Relaxed structures from a DFT study of one Ti atom on free-standing monolayer h-BN with a single B vacancy, at 4% biaxial tension

They can include metastable forms and reference structures, such as a clean host or a free molecule. Learned potentials proposed many of the starting structures, and made any amorphous part.

A slab (B35N36Ti, net moment 3 μB), relaxed in r2SCAN+rVV10:
72
Lattice="15.5963 0 0 -7.7981 13.5068 0 0 0 14" pbc="T T F"
B 5.236 0.001 6.579
B 7.797 0.002 6.576
B 10.358 0.001 6.579
N 2.612 1.509 6.63
N 5.211 1.504 6.589
N 7.797 1.503 6.58
N 10.383 1.504 6.589
N 12.981 1.509 6.631
B -1.326 2.342 6.632
B 1.323 2.342 6.632
B 3.909 2.258 6.603
B 6.502 2.256 6.584
B 9.091 2.256 6.584
B 11.684 2.258 6.603
N -1.325 3.819 6.581
N 1.323 3.819 6.581
N 3.907 3.762 6.589
N 6.501 3.754 6.585
N 9.093 3.754 6.585
N 11.687 3.762 6.589
B -2.62 4.536 6.579
B -0.001 4.543 6.578
B 2.618 4.536 6.579
B 5.204 4.505 6.584
B 7.797 4.502 6.585
B 10.39 4.505 6.584
N -2.607 6.021 6.574
N -0.001 6.027 6.573
N 2.605 6.021 6.574
N 5.199 6.002 6.58
N 7.797 5.999 6.585
N 10.394 6.002 6.581
B 6.498 6.747 6.584
B 9.095 6.747 6.584
B -1.304 6.765 6.572
B 1.301 6.765 6.572
B 3.9 6.752 6.576
B 11.694 6.753 6.576
N -3.888 8.24 6.574
N 3.886 8.24 6.574
N 6.493 8.241 6.589
N 9.1 8.241 6.589
N -1.297 8.256 6.571
N 1.295 8.256 6.571
B -2.592 8.997 6.572
B -0.001 9.005 6.571
B 2.589 8.997 6.572
B 5.178 8.971 6.579
B 7.797 8.991 6.603
B 10.415 8.971 6.579
N -5.155 10.451 6.581
N -2.58 10.493 6.573
N -0.001 10.501 6.571
N 2.577 10.493 6.573
N 5.152 10.451 6.582
N 7.797 10.489 6.631
B -6.434 11.189 6.632
B -3.866 11.236 6.578
B 3.863 11.236 6.579
B 6.431 11.189 6.632
B -1.29 11.252 6.572
B 1.287 11.252 6.572
N -3.831 12.744 6.581
N 3.828 12.744 6.582
N -1.282 12.753 6.574
N 1.28 12.753 6.574
B -5.109 13.483 6.632
B 5.107 13.483 6.632
N -0.001 1.732 6.714
N -6.3 12.641 6.714
N 6.297 12.641 6.715
Ti -0.001 0 7.429
